Relaxed structures from a DFT study of an O vacancy near the interface of amorphous SiO2 on amorphous InGaZnO4 (model 2)

They can include metastable forms and reference structures, such as a clean host or a free molecule. Learned potentials proposed many of the starting structures, and made any amorphous part.

A periodic cell (Ga20In20O149Si35Zn20, charge +1, net moment 1 μB), relaxed in r2SCAN:
244
Lattice="11 0 0 0 11 0 0 0 26.7144" pbc="T T T"
In 8.438 5.743 0.048
In 0.072 8.975 0.008
O 7.006 1.395 0.14
Zn 9.052 1.081 0.19
O 3.596 9.031 0.158
O 7.276 3.91 0.524
Zn 10.737 3.455 0.647
O 6.753 6.87 0.711
Zn 5.907 0.1 0.936
O 6.859 9.438 0.89
O 9.809 10.467 0.921
Ga 2.594 10.492 1.097
O 9.839 7.707 1.24
Zn 2.754 7.544 1.256
Zn 2.363 2.552 1.725
O 4.038 6.203 1.705
O 4.268 0.026 1.821
O 9.541 2.309 1.758
O 1.503 9.152 1.822
O 1.651 0.828 2.143
O 1.005 4.053 2.083
O 9.104 5.276 2.06
In 8.599 9.126 2.171
Zn 10.833 6.422 2.263
Zn 10.609 0.691 2.407
In 7.956 3.421 2.546
In 5.813 6.62 2.576
O 1.581 6.802 2.948
O 3.538 3.277 3.015
In 2.93 5.225 3.214
O 6.647 1.993 3.344
O 7.552 7.608 3.428
O 9.036 10.751 3.425
Ga 4.599 10.259 3.502
Ga 1.677 8.555 3.633
O 6.835 5.049 3.683
O 3.583 8.743 3.726
Ga 8.589 5.956 3.795
O 6.403 10.17 3.773
In 0.175 3.553 3.936
Zn 4.862 2.353 4.007
Ga 7.512 0.601 4.194
Zn 1.936 0.733 4.177
O 0.202 1.558 4.311
O 10.205 6.625 4.342
O 9.196 3.986 4.37
O 4.538 6.253 4.429
O 3.866 0.615 4.529
O 0.944 9.957 4.633
O 1.705 4.634 5.105
Zn 6.948 8.651 5.09
Zn 10.039 10.887 5.172
Ga 5.841 5.188 5.361
Ga 3.805 7.718 5.447
O 8.54 1.177 5.617
O 4.678 3.634 5.634
O 1.876 7.78 5.574
O 8.58 9.335 5.874
O 5.101 9.023 5.968
In 0.368 6.331 6.07
Ga 2.862 3.597 6.189
O 6.75 6.706 6.219
In 9.007 3.128 6.312
O 6.066 1.017 6.537
O 2.51 1.778 6.472
O 7.113 4.214 6.502
Ga 1.145 9.459 6.487
In 4.243 0.125 6.606
O 0.008 10.933 6.938
O 0.009 3.114 6.982
O 9.711 5.367 7.047
O 4.061 6.668 7.023
Zn 5.857 2.817 7.171
Ga 0.829 1.512 7.297
O 2.72 9.893 7.345
Zn 7.772 0.447 7.369
Ga 7.911 5.729 7.363
Zn 5.605 7.791 7.513
O 10.93 8.296 7.494
Ga 9.073 8.759 7.489
O 3.036 4.071 7.959
O 8.378 2.185 8.113
O 1.201 6.083 8.171
Ga 3.074 5.933 8.349
Zn 0.004 4.465 8.441
O 8.17 7.374 8.401
O 8.385 10.061 8.634
O 4.274 0.792 8.852
Zn 3.07 2.349 8.927
O 5.423 8.873 9.032
O 1.247 1.68 9.099
O 5.874 3.242 9.079
O 8.048 4.883 9.187
Ga 0.787 7.81 9.227
In 3.524 9.798 9.291
Ga 7.726 3.059 9.53
O 2.663 7.808 9.602
Zn 9.992 10.355 9.738
O 4.263 5.896 9.803
Ga 8.881 6.362 9.841
O 0.743 9.619 9.995
O 10.611 3.915 10.307
Ga 5.104 4.377 10.286
O 10.486 7.053 10.287
In 7.021 8.89 10.315
O 9.601 1.089 10.468
Ga 0.087 2.116 10.465
O 3.765 3.07 10.722
In 5.106 1.303 10.898
O 7.234 2.287 11.146
O 7.9 7.024 11.231
Ga 3.671 7.176 11.155
O 3.575 10.752 11.233
O 8.859 9.523 11.301
O 6.286 10.601 11.395
Ga 2.46 4.021 11.69
O 5.352 7.854 11.813
In 1.562 10.376 11.81
In 8.183 0.481 11.871
O 0.982 1.459 11.927
O 5.817 4.705 11.921
Zn 10.798 4.722 12.059
O 2.915 5.818 12.231
In 9.622 7.923 12.382
O 2.771 8.491 12.359
In 4.623 9.615 12.744
In 6.656 6.339 12.819
Zn 6.799 3.278 12.859
O 10.848 6.368 12.931
O 5.464 1.916 13.102
Zn 1.487 7.274 13.202
O 0.217 9.191 13.256
O 2.563 3.518 13.434
O 10.374 3.452 13.582
O 7.971 4.532 13.73
O 8.367 0.364 13.857
In 1.033 2.069 13.932
O 8.114 7.396 13.892
O 1.939 10.994 13.891
In 3.374 5.198 14.288
O 5.165 6.355 14.411
O 5.247 10.601 14.354
Si 0.798 10.057 14.541
Si 5.233 1.188 14.555
Si 9.237 3.998 14.64
O 10.694 0.14 15.065
O 2.085 6.666 15.069
Si 9.085 10.789 15.15
O 3.818 1.694 15.171
Si 8.059 7.936 15.425
O 9.058 9.189 15.365
O 6.309 1.745 15.644
O 8.702 2.784 15.561
O 3.909 8.42 15.573
O 9.88 5.045 15.726
Si 5.158 7.398 15.694
O 6.498 8.266 15.73
O 1.315 9.093 15.716
O 1.46 2.75 15.793
Si 2.409 7.949 16.03
Si 2.988 2.607 16.184
O 3.784 4.138 16.194
Si 7.725 1.822 16.413
O 8.437 0.382 16.49
O 8.489 6.97 16.625
O 4.878 6.435 16.962
Si 9.414 5.739 17.122
Si 4.639 4.905 17.412
O 6.06 4.234 17.609
O 2.424 7.68 17.604
O 3.09 2.052 17.677
O 7.619 2.287 17.953
O 8.561 4.749 18.061
O 10.57 6.315 18.104
O 0.703 0.869 18.437
Si 7.351 3.782 18.48
O 3.775 4.797 18.744
Si 1.977 1.853 18.821
Si 2.536 8.001 19.186
O 1.369 3.272 19.285
O 9.866 9.841 19.264
O 2.958 9.53 19.47
Si 10.83 0.125 19.598
Si 10.832 6.618 19.692
O 1.119 7.582 19.818
O 3.65 7.102 19.914
O 2.874 1.157 19.98
O 7.119 3.821 20.064
Si 3.797 5.529 20.201
O 9.883 1.191 20.392
O 9.651 7.482 20.403
O 0.061 5.209 20.479
Si 2.545 10.68 20.543
Si 9.273 9.045 20.595
Si 1.215 4.08 20.678
O 0.947 10.603 20.665
O 5.198 5.372 20.935
O 2.592 4.865 21.038
O 7.684 9.111 20.96
Si 6.425 4.441 21.389
Si 9.388 0.624 21.841
O 0.97 2.946 21.811
O 9.815 10.01 21.843
O 7.769 0.572 21.983
O 3.204 10.537 21.98
O 7.444 5.352 22.214
O 5.813 3.227 22.257
Si 7.245 10.031 22.254
O 5.656 9.882 22.352
O 10.071 1.533 22.984
Si 4.397 10.607 23.04
Si 0.499 2.28 23.201
O 8.82 7.361 23.325
O 9.699 4.963 23.426
O 4.873 1.086 23.463
Si 8.313 5.82 23.491
Si 5.304 2.619 23.639
O 7.869 9.694 23.724
O 1.429 1.21 24.024
O 3.958 3.362 24.217
O 0.547 3.463 24.29
O 0.998 5.991 24.322
Si 8.909 8.613 24.35
O 3.866 9.871 24.367
Si 10.841 4.875 24.537
O 6.477 2.813 24.754
O 3.287 7.298 24.841
O 10.362 9.092 24.792
O 7.593 5.582 24.89
Si 2.119 6.34 25.431
O 5.636 8.331 25.426
Si 4.046 8.634 25.372
Si 1.246 1.239 25.652
Si 3.493 3.494 25.753
O 8.216 8.127 25.774
O 2.789 4.929 25.986
O 10.29 4.881 26.086
O 10.826 1.787 26.203
O 2.409 2.332 26.288
O 1.59 10.775 26.252
Si 6.397 2.864 26.374
Si 6.789 8.218 26.518
O 1.377 7.127 26.634
O 4.793 3.13 26.697

A periodic cell (Ga20In20O149Si35Zn20, charge +1, net moment 1 μB), relaxed in r2SCAN:
244
Lattice="11 0 0 0 11 0 0 0 26.7144" pbc="T T T"
In 0.006 8.987 0.017
O 6.993 1.443 0.141
In 8.426 5.798 0.101
O 3.536 9.007 0.149
Zn 9.028 1.121 0.216
O 7.256 3.946 0.548
Zn 10.734 3.479 0.632
O 6.696 6.888 0.72
Zn 5.88 0.153 0.917
O 6.781 9.464 0.873
O 9.75 10.489 0.949
Ga 2.553 10.468 1.085
Zn 2.68 7.517 1.232
O 9.741 7.724 1.232
Zn 2.381 2.499 1.714
O 3.951 6.176 1.682
O 4.231 0.026 1.776
O 9.553 2.352 1.806
O 1.451 9.127 1.81
O 1.032 4.019 2.05
O 1.623 0.798 2.144
O 9.093 5.284 2.107
In 8.5 9.168 2.183
Zn 10.728 6.51 2.331
Zn 10.576 0.667 2.415
In 7.911 3.409 2.57
In 5.727 6.59 2.564
O 3.54 3.255 2.993
O 1.488 6.781 2.977
In 2.841 5.177 3.175
O 6.629 1.968 3.365
O 7.48 7.606 3.385
Ga 4.575 10.233 3.44
O 8.982 10.733 3.492
Ga 1.66 8.547 3.624
O 6.771 5.02 3.67
O 3.564 8.713 3.687
O 6.375 10.155 3.736
In 0.082 3.526 3.83
Ga 8.495 5.972 3.807
Zn 4.845 2.344 4.029
Zn 1.941 0.747 4.192
Ga 7.429 0.599 4.323
O 0.197 1.554 4.292
O 9.156 4.003 4.422
O 4.456 6.203 4.398
O 10.064 6.7 4.44
O 3.863 0.58 4.486
O 0.931 9.941 4.636
Zn 6.885 8.648 5.037
O 1.612 4.57 5.102
Zn 10.111 10.985 5.134
Ga 5.734 5.122 5.351
Ga 3.775 7.669 5.434
O 8.623 1.213 5.619
O 4.636 3.586 5.641
O 1.863 7.737 5.563
In 0.368 6.263 6.035
O 6.747 6.731 6.012
O 5.047 8.98 5.961
O 8.338 9.45 6.053
Ga 2.835 3.561 6.18
O 6.156 0.913 6.315
O 2.473 1.733 6.377
In 9.032 3.119 6.368
In 4.263 0.077 6.535
Ga 1.109 9.395 6.476
O 7.061 4.249 6.552
O 4.123 6.568 6.992
O 10.99 10.876 6.965
O 9.706 5.255 7.111
Ga 7.957 5.806 7.055
O 10.947 2.956 7.204
Zn 7.837 0.256 7.255
Ga 0.909 1.407 7.348
Zn 6.15 2.61 7.302
O 2.693 9.827 7.301
Zn 5.637 7.745 7.461
O 10.874 8.207 7.451
Ga 9.047 8.681 7.511
O 2.859 4.053 7.97
O 8.131 2.153 8.088
O 1.239 6.061 8.141
O 8.103 7.201 8.325
Zn 0.224 4.41 8.446
Ga 3.179 5.891 8.398
O 4.328 0.645 8.643
O 8.396 9.935 8.731
Zn 3.277 2.408 8.941
O 5.471 8.763 9.025
O 1.447 1.543 9.122
O 5.533 3.004 9.082
Ga 0.791 7.671 9.199
In 3.567 9.671 9.191
O 7.824 4.642 9.586
O 2.727 7.599 9.591
Zn 10.027 10.283 9.742
Ga 8.516 2.759 9.759
O 4.55 5.791 9.758
Ga 8.795 6.217 9.787
Ga 5.922 4.55 9.954
O 0.745 9.462 9.981
O 10.42 6.908 10.198
O 9.616 1.16 10.284
O 10.492 3.726 10.295
In 7.047 8.865 10.342
Ga 0.283 1.988 10.433
In 5.273 1.273 10.531
O 3.644 2.576 10.875
Ga 3.829 7.087 11.141
O 3.651 10.632 11.082
O 7.374 2.261 11.159
O 7.905 6.994 11.2
O 6.348 10.634 11.338
O 8.946 9.529 11.373
In 1.676 10.252 11.737
O 5.459 7.852 11.842
In 8.235 0.445 11.901
O 5.736 4.56 11.87
O 0.829 1.236 11.975
Ga 3.849 3.95 11.979
Zn 10.653 4.646 12.047
O 3.167 5.71 12.23
In 9.697 7.847 12.327
O 2.875 8.396 12.314
In 4.659 9.666 12.698
In 6.691 6.3 12.832
O 10.969 6.307 12.828
Zn 6.993 3.226 12.873
Zn 1.551 7.28 13.18
O 0.368 9.086 13.286
O 5.627 2.067 13.376
O 2.866 3.481 13.466
O 8.178 4.64 13.477
O 10.485 3.453 13.634
O 8.579 0.721 13.841
In 1.25 2.062 13.815
O 2.169 10.899 13.786
O 8.199 7.408 13.858
O 5.41 10.59 14.295
In 3.285 5.237 14.423
O 5.218 6.271 14.43
Si 0.993 10.041 14.487
Si 9.294 4.074 14.59
Si 5.373 1.151 14.689
O 10.906 0.169 14.925
O 2.053 6.727 15.122
Si 9.28 10.99 15.069
O 8.984 9.416 15.165
O 3.924 1.557 15.322
Si 8.161 8.059 15.347
O 8.437 3.012 15.446
O 4.015 8.336 15.618
O 1.554 2.732 15.691
O 9.884 5.087 15.729
Si 5.264 7.31 15.713
O 6.592 8.191 15.736
O 1.471 9.184 15.762
O 6.397 1.478 15.921
Si 2.494 7.983 16.088
Si 3.049 2.557 16.197
O 3.823 4.1 16.222
O 8.848 0.638 16.47
Si 7.848 1.899 16.462
O 8.825 7.249 16.554
O 5.044 6.332 16.986
Si 9.417 5.851 17.095
Si 4.616 4.854 17.481
O 3.029 2.091 17.72
O 2.512 7.692 17.656
O 5.895 4.01 17.876
O 8.28 5.04 17.905
O 7.87 2.434 17.984
O 10.569 6.206 18.174
O 0.658 0.885 18.449
Si 7.372 3.863 18.526
O 3.599 4.925 18.703
Si 1.916 1.877 18.852
Si 2.542 8.018 19.247
O 1.3 3.292 19.319
O 9.82 9.845 19.269
O 2.954 9.551 19.524
Si 10.786 0.128 19.603
Si 10.823 6.613 19.737
O 1.094 7.603 19.805
O 2.813 1.185 20.012
O 3.615 7.125 20.045
O 7.321 3.901 20.132
Si 3.756 5.532 20.208
O 9.845 1.194 20.402
O 9.63 7.486 20.414
O 0.071 5.24 20.577
Si 9.235 9.045 20.602
Si 2.502 10.706 20.576
Si 1.199 4.081 20.728
O 0.904 10.595 20.665
O 5.215 5.289 20.785
O 7.643 9.103 20.958
O 2.603 4.824 21.082
Si 6.451 4.459 21.386
Si 9.339 0.624 21.844
O 0.937 2.934 21.838
O 9.769 10.012 21.851
O 7.719 0.571 21.962
O 3.147 10.593 22.023
O 5.83 3.235 22.24
Si 7.189 10.033 22.239
O 7.328 5.445 22.282
O 5.597 9.891 22.324
O 10.014 1.53 22.995
Si 4.369 10.635 23.052
Si 0.441 2.275 23.22
O 9.61 4.96 23.438
O 8.803 7.384 23.357
O 4.891 1.1 23.471
Si 8.253 5.86 23.537
Si 5.308 2.642 23.63
O 7.8 9.707 23.714
O 1.378 1.212 24.033
O 3.95 3.374 24.195
O 0.469 3.463 24.301
O 0.926 5.993 24.292
Si 8.853 8.652 24.364
O 3.849 9.9 24.384
Si 10.769 4.881 24.535
O 6.472 2.861 24.752
O 3.21 7.321 24.799
O 10.297 9.159 24.807
O 7.559 5.634 24.949
Si 2.053 6.35 25.395
O 5.575 8.301 25.416
Si 3.991 8.633 25.36
Si 1.217 1.241 25.661
Si 3.467 3.511 25.728
O 8.158 8.175 25.784
O 2.739 4.938 25.936
O 10.244 4.899 26.092
O 10.804 1.797 26.228
O 2.399 2.331 26.268
O 1.545 10.772 26.252
Si 6.382 2.916 26.373
Si 6.723 8.229 26.517
O 1.308 7.13 26.602
O 4.771 3.172 26.678

A periodic cell (Ga20In20O149Si35Zn20), relaxed in r2SCAN:
244
Lattice="11 0 0 0 11 0 0 0 26.7144" pbc="T T T"
In 8.396 5.806 0.073
In 0.001 9.071 0.063
O 6.994 1.472 0.175
O 3.528 9.092 0.159
Zn 9.028 1.195 0.255
O 7.252 3.971 0.52
Zn 10.737 3.547 0.602
O 6.707 6.932 0.727
O 6.819 9.512 0.903
Zn 5.909 0.193 1.01
O 9.753 10.582 1.004
Ga 2.551 10.55 1.125
Zn 2.668 7.601 1.25
O 9.737 7.848 1.275
Zn 2.37 2.559 1.735
O 3.965 6.274 1.664
O 4.234 0.095 1.807
O 9.561 2.45 1.808
O 1.442 9.206 1.824
O 1.04 4.098 1.991
O 9.085 5.362 2.07
O 1.629 0.87 2.181
Zn 10.726 6.599 2.315
In 8.507 9.264 2.269
Zn 10.573 0.743 2.468
In 7.894 3.478 2.578
In 5.724 6.699 2.578
O 3.573 3.358 2.926
O 1.499 6.862 2.953
In 2.854 5.263 3.158
O 6.615 2.038 3.364
O 7.475 7.688 3.434
Ga 4.572 10.317 3.482
O 6.76 5.107 3.626
Ga 1.643 8.638 3.646
O 8.95 10.844 3.563
In 0.042 3.618 3.74
O 3.555 8.8 3.68
Ga 8.494 6.026 3.811
O 6.378 10.242 3.752
Zn 4.829 2.436 4.017
Zn 1.912 0.868 4.312
O 0.157 1.67 4.261
O 10.069 6.825 4.347
Ga 7.372 0.714 4.44
O 9.153 4.12 4.387
O 4.459 6.298 4.38
O 3.859 0.674 4.514
O 0.91 10.056 4.641
O 1.56 4.638 5.025
Zn 6.926 8.739 5.1
Zn 10.091 0.136 5.181
Ga 5.737 5.192 5.327
Ga 3.756 7.762 5.421
O 1.835 7.849 5.507
O 4.565 3.689 5.573
O 8.636 1.394 5.66
In 0.322 6.361 5.933
O 5.048 9.069 5.944
Ga 2.77 3.629 6.128
O 6.719 6.794 6.068
O 6.179 1.001 6.242
O 8.314 9.625 6.15
O 2.33 1.827 6.316
In 9.029 3.293 6.412
O 7.045 4.276 6.404
In 4.304 0.114 6.533
Ga 1.086 9.53 6.491
O 10.991 0.033 6.963
O 9.57 5.375 6.982
O 4.095 6.678 6.959
Zn 7.867 0.419 7.312
Zn 6.174 2.729 7.258
Ga 7.778 5.875 7.299
O 2.698 9.898 7.275
Zn 5.643 7.796 7.441
Ga 0.864 1.553 7.492
O 10.873 3.107 7.47
O 10.874 8.395 7.5
Ga 9.048 8.876 7.632
O 1.256 6.184 7.842
O 2.863 4.108 7.896
O 8.056 2.282 8.161
Ga 3.07 5.955 8.267
Zn 10.977 4.759 8.444
O 8.22 7.431 8.405
O 4.402 0.615 8.614
O 8.351 10.152 8.847
Zn 3.319 2.499 8.904
O 5.424 3.061 8.987
O 7.18 5.256 9.006
O 5.426 8.738 9.02
O 1.63 1.456 9.164
Ga 0.613 7.627 9.156
In 3.562 9.68 9.165
O 2.5 7.744 9.565
O 4.228 5.824 9.744
O 10.521 6.221 9.719
Ga 8.558 2.569 9.893
Ga 5.644 4.64 9.897
Ga 8.68 5.99 9.872
O 10.011 1.475 10.164
Zn 9.736 10.581 10.18
In 7.008 8.932 10.294
In 5.275 1.364 10.418
O 0.025 9.037 10.435
Ga 0.701 2.116 10.638
O 9.117 4.209 10.586
O 3.749 2.733 10.859
O 3.315 10.503 11.04
Ga 3.648 7.005 11.123
O 7.285 1.984 11.153
O 8.031 7.136 11.17
O 5.926 10.568 11.318
Ga 2.414 3.728 11.618
O 8.558 9.768 11.628
O 6.009 4.75 11.708
In 1.454 9.967 11.736
O 5.3 7.814 11.833
O 0.801 0.956 12.114
O 2.871 5.549 12.144
Zn 10.15 4.609 12.161
In 9.656 8.075 12.3
O 2.702 8.171 12.323
In 7.405 0.295 12.607
Zn 6.977 3.361 12.621
O 10.74 6.34 12.626
In 6.725 6.418 12.729
In 4.339 9.615 12.717
Zn 1.447 6.903 13.135
O 2.561 3.306 13.425
O 0.283 9.005 13.373
O 6.151 1.929 13.596
O 8.167 4.657 13.566
O 10.351 3.359 13.75
O 8.184 7.527 13.845
O 2.417 10.443 13.821
O 8.895 0.625 13.919
In 0.965 1.955 13.91
O 5.635 10.515 14.106
In 3.488 4.979 14.153
O 5.284 6.155 14.347
Si 1.131 9.803 14.531
Si 9.169 3.992 14.694
Si 5.581 0.999 14.798
O 0.14 0.006 15.049
O 2.175 6.406 15.035
Si 9.493 10.91 15.199
O 4.104 1.447 15.276
Si 8.143 8.039 15.381
O 8.99 9.399 15.406
O 8.256 2.97 15.545
Si 5.285 7.171 15.647
O 4.007 8.163 15.553
O 6.56 8.127 15.737
O 1.611 2.41 15.761
O 9.857 4.953 15.823
O 1.428 8.833 15.777
Si 2.515 7.672 16.016
O 6.552 1.072 16.108
O 3.883 3.938 16.125
Si 3.138 2.384 16.155
O 8.747 7.126 16.547
O 9.151 0.701 16.56
Si 7.941 1.765 16.574
O 5.119 6.163 16.902
Si 9.371 5.772 17.139
Si 4.657 4.698 17.398
O 2.576 7.436 17.602
O 3.175 1.968 17.703
O 5.918 3.844 17.86
O 8.263 4.958 17.982
O 7.919 2.312 18.09
O 10.533 6.176 18.185
O 0.747 0.783 18.408
Si 7.377 3.749 18.566
O 3.646 4.82 18.627
Si 2.013 1.771 18.802
Si 2.586 7.899 19.156
O 1.389 3.185 19.273
O 9.847 9.784 19.265
O 2.996 9.443 19.401
Si 10.857 0.045 19.562
Si 10.861 6.557 19.734
O 1.137 7.539 19.747
O 2.879 1.066 19.98
O 3.654 7.037 19.989
Si 3.813 5.446 20.123
O 7.341 3.8 20.171
O 9.956 1.144 20.365
O 0.146 5.162 20.527
O 9.705 7.441 20.468
Si 2.563 10.571 20.5
Si 9.294 9.002 20.624
O 0.966 10.461 20.604
Si 1.273 3.998 20.669
O 5.278 5.252 20.698
O 2.68 4.733 21.018
O 7.703 9.064 20.986
Si 6.482 4.447 21.384
Si 9.408 0.609 21.804
O 1.006 2.878 21.803
O 9.833 9.996 21.849
O 7.784 0.562 21.896
O 3.202 10.428 21.948
O 7.355 5.473 22.241
Si 7.25 10.039 22.235
O 5.822 3.277 22.272
O 5.661 9.902 22.335
O 10.047 1.54 22.954
Si 4.385 10.614 23.011
Si 0.472 2.286 23.199
O 4.821 1.124 23.364
O 9.638 5.019 23.393
O 8.805 7.427 23.359
Si 8.266 5.894 23.508
Si 5.272 2.642 23.628
O 7.856 9.764 23.722
O 1.389 1.235 24.046
O 3.93 3.386 24.206
O 0.484 3.509 24.239
O 0.954 6.038 24.291
Si 8.878 8.684 24.382
O 3.867 9.931 24.369
Si 10.789 4.927 24.498
O 6.437 2.807 24.757
O 3.231 7.368 24.836
O 10.319 9.183 24.835
O 7.556 5.64 24.907
Si 2.06 6.402 25.417
Si 4.002 8.692 25.387
O 5.589 8.378 25.454
Si 1.207 1.29 25.672
Si 3.458 3.549 25.741
O 8.166 8.192 25.784
O 2.744 4.982 25.942
O 10.236 4.943 26.043
O 10.786 1.86 26.2
O 2.381 2.381 26.272
O 1.531 10.832 26.284
Si 6.368 2.923 26.379
Si 6.747 8.285 26.546
O 1.302 7.181 26.613
O 4.764 3.204 26.682

A periodic cell (Ga20In20O149Si35Zn20, charge +2), relaxed in r2SCAN:
244
Lattice="11 0 0 0 11 0 0 0 26.7144" pbc="T T T"
In 8.432 5.783 0.03
O 7 1.431 0.139
O 3.565 9.037 0.147
Zn 9.028 1.122 0.163
O 7.277 3.939 0.512
Zn 10.745 3.479 0.602
O 6.738 6.896 0.701
Zn 5.878 0.132 0.895
O 6.818 9.463 0.867
O 9.767 10.488 0.88
Ga 2.573 10.49 1.077
Zn 2.724 7.553 1.237
O 9.814 7.726 1.196
Zn 2.396 2.547 1.685
O 4.005 6.215 1.685
O 4.241 0.052 1.795
O 9.578 2.339 1.785
O 1.472 9.161 1.815
O 1.044 4.076 2.018
O 9.129 5.302 2.046
O 1.621 0.84 2.129
In 8.573 9.145 2.121
Zn 10.831 6.482 2.227
Zn 10.615 0.665 2.327
In 7.955 3.451 2.524
In 5.78 6.652 2.549
O 3.519 3.264 3.025
O 1.549 6.813 2.986
In 2.907 5.218 3.181
O 6.654 2.004 3.292
O 7.535 7.654 3.384
O 9.086 10.721 3.432
Ga 4.591 10.287 3.473
O 6.828 5.081 3.635
Ga 1.672 8.587 3.623
Ga 8.576 6.009 3.74
O 3.58 8.762 3.699
In 0.142 3.567 3.808
O 6.401 10.204 3.75
Zn 4.888 2.377 4.019
Ga 7.549 0.622 4.117
Zn 1.958 0.772 4.14
O 0.263 1.63 4.38
O 9.206 4.008 4.362
O 4.498 6.263 4.405
O 10.144 6.719 4.374
O 3.865 0.64 4.509
O 0.969 9.994 4.642
Zn 6.907 8.694 5.047
Zn 10.146 0.059 5.127
O 1.665 4.614 5.113
Ga 5.803 5.172 5.304
Ga 3.796 7.73 5.429
O 8.562 1.216 5.539
O 4.697 3.65 5.601
O 1.877 7.813 5.595
In 0.412 6.312 6.022
O 6.707 6.812 6.05
O 5.043 9.067 5.962
O 8.335 9.472 6.106
Ga 2.905 3.612 6.164
In 9.062 3.12 6.308
O 7.174 4.314 6.432
O 6.049 1.07 6.524
O 2.545 1.804 6.539
Ga 1.149 9.485 6.498
In 4.249 0.161 6.578
O 9.746 5.331 6.949
O 0.001 10.955 6.944
Ga 8.008 5.891 6.972
O 4.059 6.69 7.028
Zn 7.757 0.281 7.21
O 10.934 3.035 7.281
Ga 0.885 1.484 7.385
Zn 6.196 2.798 7.373
O 2.705 9.986 7.387
Zn 5.588 7.83 7.484
O 10.912 8.307 7.486
Ga 9.072 8.734 7.573
O 3.059 4.086 7.94
O 8.148 2.134 8
O 1.182 6.092 8.218
Ga 3.067 5.93 8.346
O 8.199 7.157 8.343
Zn 10.96 4.525 8.54
Zn 3.182 2.346 8.839
O 8.387 9.995 8.754
O 4.424 0.835 8.932
O 5.463 8.878 9.029
O 6.408 3.808 9.077
O 1.417 1.53 9.172
Ga 0.78 7.875 9.239
In 3.585 9.838 9.297
O 2.652 7.882 9.628
Ga 8.103 2.902 9.656
O 9.261 4.441 9.778
O 4.189 5.868 9.845
Ga 8.93 6.252 9.84
Zn 9.965 10.5 9.785
O 0.681 9.678 10.005
O 9.558 1.457 10.347
Ga 5.238 4.438 10.275
O 10.44 7.179 10.28
In 7.025 8.922 10.361
Ga 0.31 2.038 10.533
O 3.89 3.093 10.629
O 0.841 3.844 10.805
In 5.088 1.25 11.021
O 7.153 2.227 11.148
O 7.856 7.012 11.124
Ga 3.628 7.159 11.169
O 3.567 10.7 11.28
O 8.902 9.63 11.363
O 6.293 10.557 11.503
Ga 2.559 4.003 11.571
O 5.319 7.832 11.824
In 8.18 0.528 11.92
In 1.568 10.215 11.856
O 0.75 1.155 12.049
O 5.758 4.702 11.995
Zn 10.766 4.641 12.249
O 2.816 5.765 12.183
In 9.632 7.933 12.32
O 2.757 8.414 12.416
In 6.642 6.342 12.805
In 4.598 9.554 12.826
Zn 6.772 3.27 12.888
O 10.794 6.354 12.915
O 5.452 1.902 13.16
O 2.486 3.437 13.297
Zn 1.439 7.216 13.269
O 0.228 9.107 13.308
O 10.339 3.351 13.636
O 7.98 4.504 13.718
O 8.12 7.393 13.81
O 8.436 0.51 13.89
In 1.036 1.95 13.957
O 1.995 10.877 13.956
In 3.332 5.092 14.237
O 5.111 6.281 14.37
O 5.246 10.577 14.398
Si 5.217 1.158 14.611
Si 0.819 9.977 14.592
Si 9.207 3.957 14.676
O 10.734 0.095 15.094
O 2.075 6.569 15.083
O 3.787 1.677 15.177
Si 9.106 10.819 15.155
Si 8.044 7.938 15.347
O 9.003 9.217 15.266
O 3.885 8.342 15.547
O 8.636 2.793 15.62
Si 5.143 7.325 15.65
O 6.468 8.217 15.613
O 6.28 1.691 15.719
O 1.462 2.793 15.743
O 9.866 5.027 15.721
O 1.283 8.984 15.764
Si 2.402 7.856 16.051
Si 2.97 2.603 16.191
O 3.782 4.116 16.17
O 8.464 0.372 16.514
Si 7.705 1.792 16.472
O 8.499 6.997 16.552
O 4.956 6.38 16.94
Si 9.368 5.744 17.099
Si 4.6 4.882 17.422
O 2.474 7.602 17.623
O 3.04 2.049 17.678
O 5.946 4.116 17.739
O 7.624 2.261 18.008
O 8.443 4.78 17.992
O 10.51 6.295 18.104
O 0.659 0.856 18.422
Si 7.322 3.758 18.516
O 3.638 4.87 18.688
Si 1.924 1.843 18.822
Si 2.518 7.983 19.201
O 1.314 3.262 19.276
O 9.815 9.834 19.252
O 2.93 9.521 19.457
Si 10.788 0.11 19.586
Si 10.791 6.616 19.685
O 1.074 7.587 19.781
O 2.825 1.148 19.975
O 3.604 7.104 19.992
O 7.203 3.812 20.11
Si 3.747 5.517 20.184
O 9.855 1.186 20.384
O 9.612 7.477 20.401
O 0.037 5.213 20.478
Si 2.505 10.666 20.532
Si 9.227 9.039 20.586
O 0.907 10.576 20.645
Si 1.178 4.071 20.671
O 5.186 5.303 20.822
O 7.638 9.107 20.95
O 2.57 4.827 21.038
Si 6.414 4.435 21.378
Si 9.348 0.621 21.827
O 0.922 2.937 21.8
O 9.77 10.006 21.834
O 7.727 0.577 21.957
O 3.156 10.54 21.976
O 5.793 3.228 22.248
O 7.363 5.397 22.229
Si 7.199 10.039 22.232
O 5.61 9.891 22.335
O 10.029 1.521 22.981
Si 4.356 10.618 23.027
Si 0.453 2.277 23.188
O 8.79 7.382 23.314
O 9.648 4.979 23.408
O 4.838 1.093 23.46
Si 8.267 5.847 23.483
Si 5.281 2.624 23.628
O 7.819 9.713 23.709
O 1.396 1.218 24.014
O 3.94 3.377 24.206
O 0.494 3.465 24.274
O 0.962 5.999 24.304
Si 8.872 8.643 24.325
O 3.829 9.885 24.362
Si 10.799 4.885 24.508
O 6.454 2.826 24.746
O 3.246 7.307 24.832
O 10.327 9.128 24.758
O 7.561 5.614 24.892
Si 2.08 6.344 25.415
O 5.599 8.332 25.41
Si 4.011 8.642 25.355
Si 1.227 1.247 25.637
Si 3.476 3.511 25.738
O 8.19 8.162 25.759
O 2.752 4.934 25.974
O 10.263 4.898 26.065
O 10.812 1.8 26.204
O 1.557 10.781 26.245
O 2.402 2.331 26.275
Si 6.384 2.899 26.362
Si 6.758 8.239 26.494
O 1.339 7.131 26.627
O 4.778 3.163 26.692
In 0.045 8.992 26.674
